Relaxed structures: P63/mmc Mg(0001) on Cmcm YGe(010)

18 cells of Mg(0001) on 9 of YGe(010), with [11-20] along [201]; the film is strained by +0.7% and −2.1% in the plane and +0.4% along its normal. The learned potential PET-MAD placed the film on the substrate, for up to three pairs of terminations. DFT then relaxed up to 6 Å on each side of the interface, with the rest of the substrate held and the rest of the film rigid, and the same atoms of each slab alone.

The interface (Ge54Mg90Y54), relaxed in r2SCAN+rVV10:
198
Lattice="3.9422 8.5527 0 -15.7689 4.2763 0 0 0 40.32" pbc="T T F"
Ge -14.79 4.275 6.846
Ge -10.847 4.275 6.846
Ge -6.905 4.275 6.846
Ge -2.963 4.275 6.846
Ge 0.979 4.275 6.846
Ge -10.847 8.552 6.846
Ge -6.905 8.552 6.846
Ge -2.963 8.552 6.846
Ge 0.979 8.552 6.846
Y -4.934 2.137 7.075
Y -0.992 2.137 7.075
Y -12.819 6.414 7.075
Y -8.877 6.414 7.075
Y -4.934 6.414 7.075
Y -0.992 6.414 7.075
Y 2.95 6.414 7.075
Y -8.877 10.69 7.075
Y -4.934 10.69 7.075
Y -14.784 4.274 9.666
Y -10.842 4.274 9.666
Y -6.9 4.274 9.666
Y -2.958 4.274 9.666
Y 0.985 4.274 9.666
Y -10.842 8.551 9.666
Y -6.9 8.551 9.666
Y -2.958 8.551 9.666
Y 0.985 8.551 9.666
Ge -4.928 2.138 10.285
Ge -0.986 2.138 10.285
Ge -12.813 6.414 10.285
Ge -8.871 6.414 10.285
Ge -4.928 6.414 10.285
Ge -0.986 6.414 10.285
Ge 2.956 6.414 10.285
Ge -8.871 10.691 10.285
Ge -4.928 10.691 10.285
Ge -6.899 2.138 12.056
Ge -2.957 2.138 12.056
Ge 0.986 2.138 12.056
Ge -10.841 6.415 12.056
Ge -6.899 6.415 12.056
Ge -2.957 6.415 12.056
Ge 0.986 6.415 12.056
Ge -10.841 10.691 12.056
Ge -6.899 10.691 12.056
Y -12.812 4.276 12.631
Y -8.87 4.276 12.631
Y -4.928 4.276 12.631
Y -0.986 4.276 12.631
Y -12.812 8.553 12.631
Y -8.87 8.553 12.631
Y -4.928 8.553 12.631
Y -0.986 8.553 12.631
Y 2.957 8.553 12.631
Y -6.899 2.138 15.015
Y -2.957 2.138 15.015
Y 0.986 2.138 15.015
Y -10.841 6.415 15.015
Y -6.899 6.415 15.015
Y -2.957 6.415 15.015
Y 0.986 6.415 15.015
Y -10.841 10.691 15.015
Y -6.899 10.691 15.015
Ge -12.812 4.276 15.59
Ge -8.87 4.276 15.59
Ge -4.928 4.276 15.59
Ge -0.986 4.276 15.59
Ge -12.812 8.553 15.59
Ge -8.87 8.553 15.59
Ge -4.928 8.553 15.59
Ge -0.986 8.553 15.59
Ge 2.957 8.553 15.59
Ge -14.782 4.268 17.41
Ge -10.848 4.283 17.398
Ge -6.897 4.284 17.39
Ge -2.953 4.272 17.383
Ge 0.983 4.274 17.392
Ge 0.986 8.547 17.393
Ge -10.843 8.555 17.397
Ge -6.898 8.557 17.379
Ge -2.957 8.558 17.373
Y -4.926 2.139 17.977
Y -0.991 2.123 17.973
Y -12.817 6.418 17.995
Y -8.867 6.422 17.985
Y -4.923 6.412 17.957
Y -0.99 6.418 17.962
Y 2.953 6.409 17.994
Y -8.871 10.688 17.991
Y -4.922 10.708 17.959
Y -2.944 4.218 20.318
Y -6.884 4.306 20.348
Y 0.924 4.279 20.342
Y -6.831 8.542 20.306
Y -2.975 8.607 20.3
Y -14.771 4.22 20.381
Y -10.855 4.35 20.359
Y -10.853 8.55 20.363
Y 0.964 8.54 20.355
Ge -0.979 2.09 20.933
Ge -4.874 6.405 20.915
Ge -1.049 6.424 20.911
Ge -4.94 10.742 20.896
Ge -4.937 2.146 20.977
Ge -12.863 6.433 20.988
Ge 2.932 6.39 21.008
Ge -8.851 6.451 20.982
Ge -8.811 10.665 21.006
Mg -2.969 6.424 22.933
Mg -4.859 8.58 22.906
Mg -6.77 10.734 22.949
Mg -2.733 1.79 23.02
Mg 0.897 2.079 22.98
Mg -7.176 2.478 23.002
Mg -4.651 4.019 23.035
Mg -12.766 4.271 23.032
Mg -1.068 4.251 22.96
Mg -6.581 6.206 22.992
Mg 0.566 6.726 23.022
Mg -8.494 8.347 22.953
Mg -1.349 8.858 23.009
Mg -10.594 10.288 23.039
Mg -9.107 4.679 23.091
Mg -11.094 6.85 23.065
Mg 3.169 8.111 23.134
Mg -13.246 8.883 23.082
Mg -6.445 8.593 25.506
Mg -3.222 8.878 25.537
Mg -8.99 2.844 25.608
Mg -2.784 3.58 25.561
Mg 0.376 3.803 25.575
Mg -4.62 6.083 25.577
Mg -1.389 6.366 25.583
Mg -8.174 11.186 25.633
Mg -1.014 1.034 25.688
Mg -5.877 3.181 25.682
Mg -13.75 5.38 25.69
Mg -10.752 5.42 25.662
Mg -7.749 5.757 25.697
Mg 1.719 6.571 25.707
Mg -9.494 8.389 25.701
Mg -0.073 9.176 25.675
Mg -12.39 8.155 25.765
Mg -11.152 11.14 25.756
Mg -2.658 1.661 28.238
Mg 0.409 1.898 28.238
Mg -10.542 3.799 28.238
Mg -7.476 4.036 28.238
Mg -4.41 4.274 28.238
Mg -1.343 4.511 28.238
Mg 1.723 4.749 28.238
Mg -12.294 6.412 28.238
Mg -9.228 6.65 28.238
Mg -6.162 6.887 28.238
Mg -3.096 7.125 28.238
Mg -0.029 7.362 28.238
Mg 3.037 7.6 28.238
Mg -10.98 9.263 28.238
Mg -7.914 9.501 28.238
Mg -4.848 9.738 28.238
Mg -1.781 9.976 28.238
Mg -9.666 12.114 28.238
Mg -1.053 0.83 30.841
Mg -8.937 2.968 30.841
Mg -5.871 3.205 30.841
Mg -2.805 3.443 30.841
Mg 0.261 3.681 30.841
Mg -13.755 5.344 30.841
Mg -10.689 5.581 30.841
Mg -7.623 5.819 30.841
Mg -4.557 6.056 30.841
Mg -1.491 6.294 30.841
Mg 1.575 6.532 30.841
Mg -12.441 8.195 30.841
Mg -9.375 8.432 30.841
Mg -6.309 8.67 30.841
Mg -3.243 8.907 30.841
Mg -0.177 9.145 30.841
Mg -11.127 11.046 30.841
Mg -8.061 11.283 30.841
Mg -2.659 1.66 33.467
Mg 0.408 1.897 33.467
Mg -10.543 3.798 33.467
Mg -7.477 4.035 33.467
Mg -4.411 4.273 33.467
Mg -1.345 4.511 33.467
Mg 1.722 4.748 33.467
Mg -12.295 6.411 33.467
Mg -9.229 6.649 33.467
Mg -6.163 6.886 33.467
Mg -3.097 7.124 33.467
Mg -0.031 7.361 33.467
Mg 3.036 7.599 33.467
Mg -10.981 9.262 33.467
Mg -7.915 9.5 33.467
Mg -4.849 9.737 33.467
Mg -1.783 9.975 33.467
Mg -9.667 12.113 33.467

The strained slab of P63/mmc Mg(0001) alone (Mg90), relaxed in r2SCAN+rVV10:
90
Lattice="3.9422 8.5527 0 -15.7689 4.2763 0 0 0 24" pbc="T T F"
Mg -2.659 1.662 6.777
Mg 0.408 1.901 6.78
Mg -10.543 3.803 6.779
Mg -7.476 4.041 6.779
Mg -4.411 4.277 6.776
Mg -1.345 4.513 6.773
Mg 1.721 4.751 6.779
Mg -12.293 6.415 6.778
Mg -9.228 6.652 6.777
Mg -6.162 6.89 6.779
Mg -3.096 7.127 6.776
Mg -0.031 7.365 6.779
Mg 3.037 7.603 6.775
Mg -10.98 9.268 6.778
Mg -7.912 9.505 6.78
Mg -4.848 9.742 6.777
Mg -1.783 9.981 6.775
Mg -9.666 12.118 6.775
Mg -1.05 0.83 9.402
Mg -8.932 2.967 9.402
Mg -5.869 3.204 9.402
Mg -2.801 3.443 9.4
Mg 0.264 3.682 9.402
Mg -13.751 5.345 9.401
Mg -10.684 5.583 9.404
Mg -7.62 5.819 9.403
Mg -4.554 6.057 9.4
Mg -1.488 6.29 9.402
Mg 1.581 6.535 9.401
Mg -12.439 8.197 9.402
Mg -9.372 8.432 9.401
Mg -6.303 8.672 9.403
Mg -3.24 8.904 9.402
Mg -0.177 9.146 9.402
Mg -11.123 11.049 9.403
Mg -8.058 11.285 9.402
Mg -2.654 1.666 11.998
Mg 0.412 1.903 11.998
Mg -10.538 3.804 11.998
Mg -7.472 4.041 11.998
Mg -4.406 4.279 11.998
Mg -1.34 4.516 11.998
Mg 1.727 4.754 11.998
Mg -12.29 6.417 11.998
Mg -9.224 6.655 11.998
Mg -6.158 6.892 11.998
Mg -3.092 7.13 11.998
Mg -0.026 7.367 11.998
Mg 3.041 7.605 11.998
Mg -10.976 9.268 11.998
Mg -7.91 9.506 11.998
Mg -4.844 9.743 11.998
Mg -1.778 9.981 11.998
Mg -9.662 12.119 11.998
Mg -1.049 0.835 14.602
Mg -8.933 2.973 14.602
Mg -5.867 3.211 14.602
Mg -2.801 3.448 14.602
Mg 0.265 3.686 14.602
Mg -13.752 5.349 14.602
Mg -10.686 5.586 14.602
Mg -7.619 5.824 14.602
Mg -4.553 6.061 14.602
Mg -1.487 6.299 14.602
Mg 1.579 6.537 14.602
Mg -12.438 8.2 14.602
Mg -9.372 8.437 14.602
Mg -6.305 8.675 14.602
Mg -3.239 8.912 14.602
Mg -0.173 9.15 14.602
Mg -11.124 11.051 14.602
Mg -8.057 11.288 14.602
Mg -2.655 1.665 17.227
Mg 0.411 1.902 17.227
Mg -10.539 3.803 17.227
Mg -7.473 4.04 17.227
Mg -4.407 4.278 17.227
Mg -1.341 4.516 17.227
Mg 1.725 4.753 17.227
Mg -12.292 6.416 17.227
Mg -9.225 6.654 17.227
Mg -6.159 6.891 17.227
Mg -3.093 7.129 17.227
Mg -0.027 7.366 17.227
Mg 3.039 7.604 17.227
Mg -10.977 9.267 17.227
Mg -7.911 9.505 17.227
Mg -4.845 9.742 17.227
Mg -1.779 9.98 17.227
Mg -9.663 12.118 17.227

The interface (Ge54Mg90Y54), relaxed in r2SCAN+rVV10:
198
Lattice="3.9422 8.5527 0 -15.7689 4.2763 0 0 0 40.32" pbc="T T F"
Y -14.791 4.282 6.759
Y -10.849 4.282 6.759
Y -6.907 4.282 6.759
Y -2.965 4.282 6.759
Y 0.978 4.282 6.759
Y -10.849 8.559 6.759
Y -6.907 8.559 6.759
Y -2.965 8.559 6.759
Y 0.978 8.559 6.759
Ge -4.935 2.143 7.197
Ge -0.993 2.143 7.197
Ge -12.82 6.419 7.197
Ge -8.878 6.419 7.197
Ge -4.935 6.419 7.197
Ge -0.993 6.419 7.197
Ge 2.949 6.419 7.197
Ge -8.878 10.695 7.197
Ge -4.935 10.695 7.197
Ge -6.904 2.14 9.05
Ge -2.961 2.14 9.05
Ge 0.981 2.14 9.05
Ge -10.846 6.416 9.05
Ge -6.904 6.416 9.05
Ge -2.961 6.416 9.05
Ge 0.981 6.416 9.05
Ge -10.846 10.693 9.05
Ge -6.904 10.693 9.05
Y -12.816 4.277 9.635
Y -8.873 4.277 9.635
Y -4.931 4.277 9.635
Y -0.989 4.277 9.635
Y -12.816 8.554 9.635
Y -8.873 8.554 9.635
Y -4.931 8.554 9.635
Y -0.989 8.554 9.635
Y 2.953 8.554 9.635
Y -6.899 2.138 12.011
Y -2.957 2.138 12.011
Y 0.986 2.138 12.011
Y -10.841 6.415 12.011
Y -6.899 6.415 12.011
Y -2.957 6.415 12.011
Y 0.986 6.415 12.011
Y -10.841 10.691 12.011
Y -6.899 10.691 12.011
Ge -12.812 4.276 12.586
Ge -8.87 4.276 12.586
Ge -4.928 4.276 12.586
Ge -0.986 4.276 12.586
Ge -12.812 8.553 12.586
Ge -8.87 8.553 12.586
Ge -4.928 8.553 12.586
Ge -0.986 8.553 12.586
Ge 2.957 8.553 12.586
Ge -14.783 4.276 14.395
Ge -10.841 4.276 14.395
Ge -6.899 4.276 14.395
Ge -2.957 4.276 14.395
Ge 0.986 4.276 14.395
Ge -10.841 8.553 14.395
Ge -6.899 8.553 14.395
Ge -2.957 8.553 14.395
Ge 0.986 8.553 14.395
Y -4.928 2.138 14.97
Y -0.986 2.138 14.97
Y -12.812 6.415 14.97
Y -8.87 6.415 14.97
Y -4.928 6.415 14.97
Y -0.986 6.415 14.97
Y 2.957 6.414 14.97
Y -8.87 10.691 14.97
Y -4.928 10.691 14.97
Y 0.983 4.285 17.346
Y -10.839 8.545 17.342
Y -14.785 4.274 17.366
Y -10.846 4.258 17.361
Y -6.898 4.262 17.371
Y -2.958 4.285 17.355
Y -6.9 8.548 17.367
Y -2.956 8.566 17.381
Y 0.986 8.561 17.375
Ge -4.93 2.142 17.94
Ge -0.984 2.145 17.935
Ge -12.808 6.405 17.917
Ge -8.868 6.396 17.931
Ge -4.929 6.418 17.946
Ge -0.992 6.433 17.928
Ge 2.949 6.419 17.923
Ge -8.871 10.681 17.932
Ge -4.927 10.683 17.927
Ge 0.973 2.146 19.713
Ge -2.926 2.152 19.727
Ge -10.854 6.39 19.739
Ge -10.837 10.685 19.682
Ge -6.943 10.678 19.746
Ge -6.905 6.392 19.768
Ge -2.961 6.438 19.764
Ge 1.013 6.425 19.771
Ge -6.891 2.141 19.867
Y -0.972 4.319 20.245
Y -12.803 8.541 20.215
Y -8.899 4.242 20.286
Y -4.916 4.273 20.287
Y -8.888 8.517 20.283
Y -4.935 8.572 20.327
Y -0.969 8.566 20.346
Y -12.824 4.286 20.353
Y 2.963 8.549 20.378
Mg -10.793 10.329 22.545
Mg 0.704 2.726 22.644
Mg -2.484 2.549 22.655
Mg -7.609 10.541 22.664
Mg 1.837 5.811 22.819
Mg -5.529 2.383 22.991
Mg -7.22 5.095 23.047
Mg -4.599 10.759 23.038
Mg -12.044 7.38 23.129
Mg -10.345 4.814 23.202
Mg -1.155 5.514 23.247
Mg -2.906 8.131 23.153
Mg -4.169 5.294 23.256
Mg -6.009 7.914 23.291
Mg 0.218 8.357 23.337
Mg -9.036 7.663 23.355
Mg -13.403 4.476 23.46
Mg 3.275 8.527 23.496
Mg -12.202 9.273 25.634
Mg -3.894 1.658 25.73
Mg -0.845 1.923 25.723
Mg 0.512 4.711 25.693
Mg -9.154 9.53 25.707
Mg -6.104 9.742 25.727
Mg -3.03 9.956 25.714
Mg -11.74 3.757 25.831
Mg -8.701 4.009 25.752
Mg -5.669 4.229 25.758
Mg -2.591 4.464 25.781
Mg -13.568 6.416 25.761
Mg -10.503 6.622 25.798
Mg -7.405 6.841 25.805
Mg -4.341 7.105 25.798
Mg -1.306 7.333 25.81
Mg 1.757 7.533 25.854
Mg -10.904 12.064 25.9
Mg -5.512 2.468 28.376
Mg -2.446 2.706 28.376
Mg 0.62 2.943 28.376
Mg -13.397 4.606 28.376
Mg -10.331 4.844 28.376
Mg -7.264 5.081 28.376
Mg -4.198 5.319 28.376
Mg -1.132 5.556 28.376
Mg 1.934 5.794 28.376
Mg -12.083 7.457 28.376
Mg -9.017 7.695 28.376
Mg -5.95 7.932 28.376
Mg -2.884 8.17 28.376
Mg 0.182 8.407 28.376
Mg 3.248 8.645 28.376
Mg -10.769 10.308 28.376
Mg -7.702 10.546 28.376
Mg -4.636 10.783 28.376
Mg -3.908 1.637 30.98
Mg -0.841 1.875 30.98
Mg -11.792 3.776 30.98
Mg -8.726 4.013 30.98
Mg -5.66 4.251 30.98
Mg -2.593 4.488 30.98
Mg 0.473 4.726 30.98
Mg -13.544 6.389 30.98
Mg -10.478 6.626 30.98
Mg -7.412 6.864 30.98
Mg -4.346 7.101 30.98
Mg -1.279 7.339 30.98
Mg 1.787 7.577 30.98
Mg -12.23 9.24 30.98
Mg -9.164 9.477 30.98
Mg -6.098 9.715 30.98
Mg -3.031 9.952 30.98
Mg -10.916 12.091 30.98
Mg -5.513 2.467 33.605
Mg -2.447 2.705 33.605
Mg 0.619 2.942 33.605
Mg -13.398 4.605 33.605
Mg -10.332 4.843 33.605
Mg -7.266 5.08 33.605
Mg -4.199 5.318 33.605
Mg -1.133 5.556 33.605
Mg 1.933 5.793 33.605
Mg -12.084 7.456 33.605
Mg -9.018 7.694 33.605
Mg -5.952 7.931 33.605
Mg -2.885 8.169 33.605
Mg 0.181 8.406 33.605
Mg 3.247 8.644 33.605
Mg -10.77 10.307 33.605
Mg -7.704 10.545 33.605
Mg -4.637 10.782 33.605
